Relaxed surfaces of CuAl3As2Te2 (P-4m2)

Miller indices refer to the conventional cell with roughly a = 4.1 Å, c = 12.1 Å. A slab's termination, or an adsorbate's site, needn't be the most stable one. Unless it was free, the lattice is the bulk crystal's, which may come from another functional.

A (001) slab (3 Al, 2 As, 1 Cu and 2 Te atoms), relaxed in r2SCAN with the first 4 atoms held:
8
Lattice="4.1194 0 0 0 4.1194 0 0 0 24.5599" pbc="T T F"
Al 2.06 2.06 10.265
As 0 2.06 11.646
Al 0 0 13.032
As 2.06 0 14.419
Cu 0 0 7.325
Te 2.06 0 8.547
Al 2.06 2.06 15.863
Te 0 2.06 17.434
